Relaxed structures from a DFT study of an adlayer of atomic I on Ni(111)

They can include metastable forms and reference structures, such as a clean host or a free molecule. Learned potentials proposed many of the starting structures, and made any amorphous part.

A slab (I5Ni64, net moment 39.8 μB), relaxed in rev-vdW-DF2 with the first 32 atoms held:
69
Lattice="9.8909 0 0 -4.9455 8.5658 0 0 0 22.5" pbc="T T F"
Ni 0 0 6
Ni 2.473 0 6
Ni 4.946 0 6
Ni 7.418 0 6
Ni -1.236 2.141 6
Ni 1.236 2.141 6
Ni 3.709 2.141 6
Ni 6.182 2.141 6
Ni -2.473 4.283 6
Ni 0 4.283 6
Ni 2.473 4.283 6
Ni 4.946 4.283 6
Ni -3.709 6.424 6
Ni -1.236 6.424 6
Ni 1.236 6.424 6
Ni 3.709 6.424 6
Ni 0 1.428 8.019
Ni 2.473 1.428 8.019
Ni 4.946 1.428 8.019
Ni 7.418 1.428 8.019
Ni -1.236 3.569 8.019
Ni 1.236 3.569 8.019
Ni 3.709 3.569 8.019
Ni 6.182 3.569 8.019
Ni -2.473 5.71 8.019
Ni 0 5.71 8.019
Ni 2.473 5.71 8.019
Ni 4.946 5.71 8.019
Ni -3.709 7.852 8.019
Ni -1.236 7.852 8.019
Ni 1.236 7.852 8.019
Ni 3.709 7.852 8.019
Ni 1.237 0.719 10.045
Ni 3.721 0.704 10.038
Ni 6.186 0.716 10.044
Ni 0.012 2.846 10.035
Ni 2.473 2.846 10.028
Ni 7.428 2.85 10.035
Ni 4.943 2.851 10.029
Ni -1.242 4.987 10.035
Ni 1.234 5.001 10.023
Ni 3.719 4.997 10.039
Ni 6.191 4.997 10.035
Ni -2.473 7.142 10.034
Ni 0.005 7.14 10.02
Ni 2.484 7.135 10.033
Ni 4.948 7.141 10.025
Ni 8.649 0.714 10.059
Ni 0 0.004 12.04
Ni 6.199 2.116 12.029
Ni 3.722 2.155 12.032
Ni 0.006 4.311 12.026
Ni 2.481 4.288 11.988
Ni 4.918 4.285 12.035
Ni -3.682 6.42 12.042
Ni -1.233 6.413 11.991
Ni 1.247 6.378 12.019
Ni -2.458 8.539 12.038
Ni 7.432 0.004 12.056
Ni -1.222 2.132 12.06
Ni 1.246 2.152 12.094
Ni -2.458 4.3 12.059
Ni 3.714 6.408 12.06
Ni -0.009 8.551 12.069
I 3.052 1.098 14.238
I -0.081 3.121 14.219
I 6.075 3.507 14.169
I 5.039 7.185 14.198
I 1.278 7.634 14.185

A slab (I5Ni64, net moment 39.8 μB), relaxed in rev-vdW-DF2 with the first 32 atoms held:
69
Lattice="9.8909 0 0 -4.9455 8.5658 0 0 0 22.5" pbc="T T F"
Ni 0 0 6
Ni 2.473 0 6
Ni 4.946 0 6
Ni 7.418 0 6
Ni -1.236 2.141 6
Ni 1.236 2.141 6
Ni 3.709 2.141 6
Ni 6.182 2.141 6
Ni -2.473 4.283 6
Ni 0 4.283 6
Ni 2.473 4.283 6
Ni 4.946 4.283 6
Ni -3.709 6.424 6
Ni -1.236 6.424 6
Ni 1.236 6.424 6
Ni 3.709 6.424 6
Ni 0 1.428 8.019
Ni 2.473 1.428 8.019
Ni 4.946 1.428 8.019
Ni 7.418 1.428 8.019
Ni -1.236 3.569 8.019
Ni 1.236 3.569 8.019
Ni 3.709 3.569 8.019
Ni 6.182 3.569 8.019
Ni -2.473 5.71 8.019
Ni 0 5.71 8.019
Ni 2.473 5.71 8.019
Ni 4.946 5.71 8.019
Ni -3.709 7.852 8.019
Ni -1.236 7.852 8.019
Ni 1.236 7.852 8.019
Ni 3.709 7.852 8.019
Ni 1.241 0.718 10.022
Ni 3.719 0.708 10.021
Ni 6.172 0.708 10.05
Ni 8.65 0.713 10.024
Ni 0 2.854 10.03
Ni 2.476 2.856 10.015
Ni 4.953 2.858 10.042
Ni 7.42 2.855 10.026
Ni 1.237 5.002 10.038
Ni 3.712 4.997 10.045
Ni 6.198 4.989 10.035
Ni -2.473 7.127 10.027
Ni 0.005 7.135 10.04
Ni 2.489 7.131 10.043
Ni 4.946 7.129 10.026
Ni -1.223 5 10.078
Ni 0.005 0.004 11.982
Ni 2.433 0.018 11.997
Ni 7.436 0.008 12.034
Ni -1.21 2.121 12.024
Ni 1.239 2.104 12.024
Ni 3.717 2.136 11.999
Ni 4.953 4.25 12.036
Ni 2.508 4.275 12.026
Ni -3.681 6.43 12.026
Ni 1.236 6.411 12.041
Ni 4.937 0.02 12.076
Ni 6.169 2.135 12.051
Ni -2.448 4.272 12.075
Ni 0.012 4.29 12.07
Ni -1.234 6.41 12.07
Ni 3.717 6.438 12.107
I 7.496 2.676 14.198
I 1.452 3.418 14.184
I 5.194 5.575 14.193
I 2.074 7.422 14.241
I -1.554 7.99 14.198

A slab (I5Ni64, net moment 40 μB), relaxed in rev-vdW-DF2 with the first 32 atoms held:
69
Lattice="9.8909 0 0 -4.9455 8.5658 0 0 0 22.5" pbc="T T F"
Ni 0 0 6
Ni 2.473 0 6
Ni 4.946 0 6
Ni 7.418 0 6
Ni -1.236 2.141 6
Ni 1.236 2.141 6
Ni 3.709 2.141 6
Ni 6.182 2.141 6
Ni -2.473 4.283 6
Ni 0 4.283 6
Ni 2.473 4.283 6
Ni 4.946 4.283 6
Ni -3.709 6.424 6
Ni -1.236 6.424 6
Ni 1.236 6.424 6
Ni 3.709 6.424 6
Ni 0 1.428 8.019
Ni 2.473 1.428 8.019
Ni 4.946 1.428 8.019
Ni 7.418 1.428 8.019
Ni -1.236 3.569 8.019
Ni 1.236 3.569 8.019
Ni 3.709 3.569 8.019
Ni 6.182 3.569 8.019
Ni -2.473 5.71 8.019
Ni 0 5.71 8.019
Ni 2.473 5.71 8.019
Ni 4.946 5.71 8.019
Ni -3.709 7.852 8.019
Ni -1.236 7.852 8.019
Ni 1.236 7.852 8.019
Ni 3.709 7.852 8.019
Ni 1.246 0.713 10.031
Ni 3.717 0.713 10.025
Ni 6.185 0.716 10.041
Ni 8.661 0.713 10.014
Ni 4.94 2.847 10.033
Ni 0.01 2.859 10.04
Ni 7.427 2.855 10.044
Ni -1.244 4.989 10.043
Ni 1.242 4.992 10.041
Ni 3.719 4.984 10.028
Ni 6.189 4.987 10.025
Ni -2.456 7.138 10.025
Ni 2.473 7.131 10.021
Ni 4.952 7.142 10.021
Ni 2.47 2.858 10.076
Ni 0.021 7.131 10.051
Ni 6.192 2.106 12.033
Ni 8.635 2.132 12.027
Ni 0.015 4.267 12.043
Ni 4.933 4.287 12.03
Ni -3.699 6.428 11.981
Ni -1.241 6.431 12.034
Ni 3.764 6.441 11.995
Ni -2.483 8.546 12.026
Ni 4.958 8.528 12.024
Ni 2.478 8.558 11.998
Ni 1.239 2.147 12.069
Ni 3.7 2.131 12.069
Ni -2.465 4.295 12.1
Ni 2.487 4.267 12.07
Ni 1.26 6.442 12.081
Ni 0.028 8.556 12.053
I 3.65 0.56 14.195
I -0.198 1.276 14.186
I 5.988 3.436 14.19
I -0.785 5.308 14.248
I 2.836 5.828 14.199

A slab (I5Ni64, net moment 39.9 μB), relaxed in rev-vdW-DF2 with the first 32 atoms held:
69
Lattice="9.8909 0 0 -4.9455 8.5658 0 0 0 22.5" pbc="T T F"
Ni 0 0 6
Ni 2.473 0 6
Ni 4.946 0 6
Ni 7.418 0 6
Ni -1.236 2.141 6
Ni 1.236 2.141 6
Ni 3.709 2.141 6
Ni 6.182 2.141 6
Ni -2.473 4.283 6
Ni 0 4.283 6
Ni 2.473 4.283 6
Ni 4.946 4.283 6
Ni -3.709 6.424 6
Ni -1.236 6.424 6
Ni 1.236 6.424 6
Ni 3.709 6.424 6
Ni 0 1.428 8.019
Ni 2.473 1.428 8.019
Ni 4.946 1.428 8.019
Ni 7.418 1.428 8.019
Ni -1.236 3.569 8.019
Ni 1.236 3.569 8.019
Ni 3.709 3.569 8.019
Ni 6.182 3.569 8.019
Ni -2.473 5.71 8.019
Ni 0 5.71 8.019
Ni 2.473 5.71 8.019
Ni 4.946 5.71 8.019
Ni -3.709 7.852 8.019
Ni -1.236 7.852 8.019
Ni 1.236 7.852 8.019
Ni 3.709 7.852 8.019
Ni 1.245 0.707 10.03
Ni 3.717 0.716 10.03
Ni 6.183 0.708 10.049
Ni 8.654 0.712 10.04
Ni 7.435 2.848 10.041
Ni 0.001 2.854 10.022
Ni 2.471 2.852 10.029
Ni 4.955 2.854 10.022
Ni -1.235 5.005 10.038
Ni 1.246 4.992 10.049
Ni 3.718 4.998 10.039
Ni 6.18 4.984 10.039
Ni -2.468 7.133 10.02
Ni 0.007 7.13 10.04
Ni 2.477 7.136 10.027
Ni 4.949 7.139 10.045
Ni 4.968 0.016 12.048
Ni 3.732 2.113 12.019
Ni 6.204 2.142 12.017
Ni 1.258 2.163 12.019
Ni -2.467 4.281 12.047
Ni -0.002 4.289 12.014
Ni 2.453 4.282 12.046
Ni 6.185 6.408 12.009
Ni -4.927 8.535 12.041
Ni -2.493 8.562 12.022
Ni 7.416 0.01 12.051
Ni 8.644 2.149 12.067
Ni 4.974 4.291 12.058
Ni -1.231 6.396 12.055
Ni 1.236 6.406 12.053
Ni 3.734 6.419 12.052
I 0.157 1.383 14.164
I 3.66 3.467 14.162
I 2.483 7.137 14.195
I -1.281 7.926 14.165
I -2.427 4.204 14.492

A slab (I6Ni64, net moment 40.4 μB), relaxed in rev-vdW-DF2 with the first 32 atoms held:
70
Lattice="9.8909 0 0 -4.9455 8.5658 0 0 0 22.5" pbc="T T F"
Ni 0 0 6
Ni 2.473 0 6
Ni 4.946 0 6
Ni 7.418 0 6
Ni -1.236 2.141 6
Ni 1.236 2.141 6
Ni 3.709 2.141 6
Ni 6.182 2.141 6
Ni -2.473 4.283 6
Ni 0 4.283 6
Ni 2.473 4.283 6
Ni 4.946 4.283 6
Ni -3.709 6.424 6
Ni -1.236 6.424 6
Ni 1.236 6.424 6
Ni 3.709 6.424 6
Ni 0 1.428 8.019
Ni 2.473 1.428 8.019
Ni 4.946 1.428 8.019
Ni 7.418 1.428 8.019
Ni -1.236 3.569 8.019
Ni 1.236 3.569 8.019
Ni 3.709 3.569 8.019
Ni 6.182 3.569 8.019
Ni -2.473 5.71 8.019
Ni 0 5.71 8.019
Ni 2.473 5.71 8.019
Ni 4.946 5.71 8.019
Ni -3.709 7.852 8.019
Ni -1.236 7.852 8.019
Ni 1.236 7.852 8.019
Ni 3.709 7.852 8.019
Ni 1.247 0.712 10.028
Ni 3.7 0.705 10.04
Ni 6.195 0.71 10.037
Ni 8.657 0.706 10.028
Ni 4.957 2.842 10.042
Ni 0.002 2.857 10.028
Ni 2.492 2.855 10.032
Ni 7.414 2.864 10.031
Ni -1.22 4.985 10.04
Ni 1.236 4.988 10.035
Ni 3.704 4.993 10.041
Ni 6.192 5.005 10.042
Ni -2.471 7.144 10.037
Ni 0.005 7.135 10.021
Ni 4.946 7.122 10.032
Ni 2.479 7.151 10.04
Ni 9.878 0.008 11.991
Ni -1.209 2.148 11.989
Ni 1.243 2.114 11.99
Ni 4.953 4.279 12.001
Ni -1.22 6.433 11.999
Ni 1.229 6.422 11.998
Ni 0.015 8.547 11.999
Ni 2.482 -0.001 12.114
Ni 3.735 2.145 12.069
Ni 6.186 2.171 12.063
Ni 0.005 4.279 12.112
Ni 2.511 4.264 12.061
Ni 7.409 4.291 12.068
Ni 3.715 6.4 12.069
Ni 6.162 6.402 12.065
Ni 2.482 8.559 12.113
I 4.175 0.758 14.239
I 7.61 1.837 14.216
I 1.517 3.201 14.214
I -1.502 5.356 14.236
I 2.303 6.712 14.238
I -4.149 7.805 14.219

A slab (I6Ni64, net moment 40.3 μB), relaxed in rev-vdW-DF2 with the first 32 atoms held:
70
Lattice="9.8909 0 0 -4.9455 8.5658 0 0 0 22.5" pbc="T T F"
Ni 0 0 6
Ni 2.473 0 6
Ni 4.946 0 6
Ni 7.418 0 6
Ni -1.236 2.141 6
Ni 1.236 2.141 6
Ni 3.709 2.141 6
Ni 6.182 2.141 6
Ni -2.473 4.283 6
Ni 0 4.283 6
Ni 2.473 4.283 6
Ni 4.946 4.283 6
Ni -3.709 6.424 6
Ni -1.236 6.424 6
Ni 1.236 6.424 6
Ni 3.709 6.424 6
Ni 0 1.428 8.019
Ni 2.473 1.428 8.019
Ni 4.946 1.428 8.019
Ni 7.418 1.428 8.019
Ni -1.236 3.569 8.019
Ni 1.236 3.569 8.019
Ni 3.709 3.569 8.019
Ni 6.182 3.569 8.019
Ni -2.473 5.71 8.019
Ni 0 5.71 8.019
Ni 2.473 5.71 8.019
Ni 4.946 5.71 8.019
Ni -3.709 7.852 8.019
Ni -1.236 7.852 8.019
Ni 1.236 7.852 8.019
Ni 3.709 7.852 8.019
Ni 1.242 0.711 10.019
Ni 3.717 0.719 10.035
Ni 6.191 0.698 10.032
Ni 8.657 0.726 10.04
Ni 2.49 2.847 10.04
Ni 7.425 2.848 10.027
Ni -0.004 2.851 10.036
Ni 4.945 2.852 10.028
Ni -1.223 5.005 10.032
Ni 1.234 4.984 10.042
Ni 3.699 4.996 10.031
Ni 6.189 4.999 10.028
Ni -2.481 7.126 10.04
Ni 0 7.145 10.041
Ni 2.489 7.135 10.043
Ni 4.954 7.128 10.037
Ni 2.47 0.009 11.998
Ni 1.235 2.123 11.998
Ni 6.21 2.15 11.991
Ni 4.952 4.254 11.99
Ni 7.402 4.292 11.991
Ni 1.242 6.421 12
Ni -4.922 8.562 11.998
Ni -1.232 2.134 12.11
Ni 3.714 2.14 12.11
Ni 0.008 4.313 12.065
Ni 2.46 4.287 12.069
Ni -3.7 6.421 12.111
Ni -1.214 6.432 12.069
Ni 3.684 6.406 12.063
Ni 0.035 8.542 12.062
Ni 2.482 8.541 12.071
I 8.85 0.291 14.238
I 5.401 1.369 14.213
I 2.031 2.904 14.235
I -1.415 3.97 14.217
I 4.689 5.344 14.214
I -2.191 7.497 14.237

A slab (I6Ni64, net moment 40.2 μB), relaxed in rev-vdW-DF2 with the first 32 atoms held:
70
Lattice="9.8909 0 0 -4.9455 8.5658 0 0 0 22.5" pbc="T T F"
Ni 0 0 6
Ni 2.473 0 6
Ni 4.946 0 6
Ni 7.418 0 6
Ni -1.236 2.141 6
Ni 1.236 2.141 6
Ni 3.709 2.141 6
Ni 6.182 2.141 6
Ni -2.473 4.283 6
Ni 0 4.283 6
Ni 2.473 4.283 6
Ni 4.946 4.283 6
Ni -3.709 6.424 6
Ni -1.236 6.424 6
Ni 1.236 6.424 6
Ni 3.709 6.424 6
Ni 0 1.428 8.019
Ni 2.473 1.428 8.019
Ni 4.946 1.428 8.019
Ni 7.418 1.428 8.019
Ni -1.236 3.569 8.019
Ni 1.236 3.569 8.019
Ni 3.709 3.569 8.019
Ni 6.182 3.569 8.019
Ni -2.473 5.71 8.019
Ni 0 5.71 8.019
Ni 2.473 5.71 8.019
Ni 4.946 5.71 8.019
Ni -3.709 7.852 8.019
Ni -1.236 7.852 8.019
Ni 1.236 7.852 8.019
Ni 3.709 7.852 8.019
Ni 1.242 0.712 10.035
Ni 3.721 0.704 10.035
Ni 6.18 0.714 10.022
Ni 8.661 0.711 10.022
Ni 2.469 2.85 10.026
Ni 0.014 2.854 10.031
Ni 4.94 2.854 10.02
Ni 7.424 2.857 10.024
Ni 3.714 4.997 10.033
Ni 6.194 4.996 10.034
Ni 2.474 7.128 10.024
Ni 4.953 7.138 10.022
Ni -1.24 4.987 10.072
Ni 1.224 5.007 10.052
Ni -2.461 7.132 10.053
Ni -0.01 7.13 10.058
Ni 0.006 0 12.032
Ni 7.45 0.015 11.984
Ni 6.187 2.118 12.005
Ni 8.647 2.125 12
Ni 3.717 2.165 12.021
Ni 2.474 4.293 11.996
Ni 4.908 4.288 12.027
Ni -3.695 6.42 12.035
Ni 3.707 6.407 12.044
Ni -2.456 8.543 12.027
Ni 4.943 0.002 12.067
Ni 1.255 2.15 12.08
Ni 0.021 4.281 12.087
Ni 7.417 4.281 12.083
Ni -1.232 6.396 12.127
Ni 1.255 6.401 12.068
I 3.053 1.133 14.219
I -0.169 2.688 14.184
I 5.939 3.417 14.168
I 4.969 7.132 14.182
I 1.476 7.959 14.152
I -1.409 6.034 14.617

A slab (I7Ni64, net moment 40.4 μB), relaxed in rev-vdW-DF2 with the first 32 atoms held:
71
Lattice="9.8909 0 0 -4.9455 8.5658 0 0 0 22.5" pbc="T T F"
Ni 0 0 6
Ni 2.473 0 6
Ni 4.946 0 6
Ni 7.418 0 6
Ni -1.236 2.141 6
Ni 1.236 2.141 6
Ni 3.709 2.141 6
Ni 6.182 2.141 6
Ni -2.473 4.283 6
Ni 0 4.283 6
Ni 2.473 4.283 6
Ni 4.946 4.283 6
Ni -3.709 6.424 6
Ni -1.236 6.424 6
Ni 1.236 6.424 6
Ni 3.709 6.424 6
Ni 0 1.428 8.019
Ni 2.473 1.428 8.019
Ni 4.946 1.428 8.019
Ni 7.418 1.428 8.019
Ni -1.236 3.569 8.019
Ni 1.236 3.569 8.019
Ni 3.709 3.569 8.019
Ni 6.182 3.569 8.019
Ni -2.473 5.71 8.019
Ni 0 5.71 8.019
Ni 2.473 5.71 8.019
Ni 4.946 5.71 8.019
Ni -3.709 7.852 8.019
Ni -1.236 7.852 8.019
Ni 1.236 7.852 8.019
Ni 3.709 7.852 8.019
Ni 1.247 0.708 10.021
Ni 3.7 0.708 10.037
Ni 6.194 0.716 10.032
Ni 8.653 0.706 10.022
Ni 0.004 2.86 10.02
Ni 2.495 2.856 10.027
Ni 7.412 2.867 10.026
Ni -1.223 4.984 10.037
Ni 1.242 4.986 10.03
Ni -2.476 7.14 10.031
Ni 0.004 7.136 10.008
Ni 4.943 7.12 10.027
Ni 2.481 7.15 10.036
Ni 4.956 2.858 10.066
Ni 3.716 4.987 10.067
Ni 6.18 4.997 10.067
Ni 9.872 0.011 11.977
Ni 1.244 2.108 11.973
Ni -1.203 2.153 11.973
Ni -1.224 6.442 11.981
Ni 1.222 6.417 11.98
Ni 0.022 8.547 11.983
Ni 2.482 0 12.118
Ni 3.729 2.134 12.063
Ni 6.196 2.163 12.053
Ni -2.469 4.293 12.066
Ni 0.003 4.279 12.115
Ni 2.495 4.261 12.053
Ni 3.706 6.411 12.063
Ni 6.164 6.417 12.054
Ni 2.482 8.559 12.122
Ni 4.952 4.28 12.155
I 4.146 0.675 14.222
I 7.665 1.78 14.196
I 1.438 3.18 14.193
I -1.408 5.384 14.217
I 2.233 6.78 14.217
I -4.128 7.871 14.203
I 4.958 4.277 14.668

A slab (I7Ni64, net moment 40.4 μB), relaxed in rev-vdW-DF2 with the first 32 atoms held:
71
Lattice="9.8909 0 0 -4.9455 8.5658 0 0 0 22.5" pbc="T T F"
Ni 0 0 6
Ni 2.473 0 6
Ni 4.946 0 6
Ni 7.418 0 6
Ni -1.236 2.141 6
Ni 1.236 2.141 6
Ni 3.709 2.141 6
Ni 6.182 2.141 6
Ni -2.473 4.283 6
Ni 0 4.283 6
Ni 2.473 4.283 6
Ni 4.946 4.283 6
Ni -3.709 6.424 6
Ni -1.236 6.424 6
Ni 1.236 6.424 6
Ni 3.709 6.424 6
Ni 0 1.428 8.019
Ni 2.473 1.428 8.019
Ni 4.946 1.428 8.019
Ni 7.418 1.428 8.019
Ni -1.236 3.569 8.019
Ni 1.236 3.569 8.019
Ni 3.709 3.569 8.019
Ni 6.182 3.569 8.019
Ni -2.473 5.71 8.019
Ni 0 5.71 8.019
Ni 2.473 5.71 8.019
Ni 4.946 5.71 8.019
Ni -3.709 7.852 8.019
Ni -1.236 7.852 8.019
Ni 1.236 7.852 8.019
Ni 3.709 7.852 8.019
Ni 1.233 0.716 10.032
Ni 3.713 0.712 10.008
Ni 6.191 0.726 10.037
Ni 8.653 0.695 10.028
Ni 2.463 2.85 10.038
Ni 7.417 2.847 10.023
Ni 0.011 2.85 10.021
Ni 4.957 2.858 10.033
Ni -1.233 5.001 10.021
Ni 1.258 4.997 10.027
Ni 6.175 5.009 10.027
Ni -2.46 7.126 10.037
Ni 0.006 7.127 10.031
Ni 3.719 4.999 10.067
Ni 2.48 7.128 10.068
Ni 4.943 7.138 10.068
Ni 2.485 0.017 11.982
Ni 3.73 2.123 11.985
Ni 8.637 2.151 11.979
Ni 0.007 4.249 11.974
Ni -2.44 4.294 11.975
Ni -0.014 8.558 11.982
Ni 1.246 2.142 12.118
Ni 6.191 2.135 12.123
Ni 2.493 4.275 12.064
Ni 4.96 4.305 12.055
Ni -3.705 6.434 12.068
Ni -1.233 6.42 12.116
Ni 1.259 6.403 12.054
Ni 2.47 8.553 12.064
Ni 4.927 8.559 12.056
Ni 3.716 6.421 12.158
I 5.941 0.358 14.219
I -0.42 1.448 14.206
I 2.91 2.817 14.224
I 6.428 3.924 14.197
I 0.201 5.322 14.194
I -2.645 7.527 14.218
I 3.721 6.42 14.669
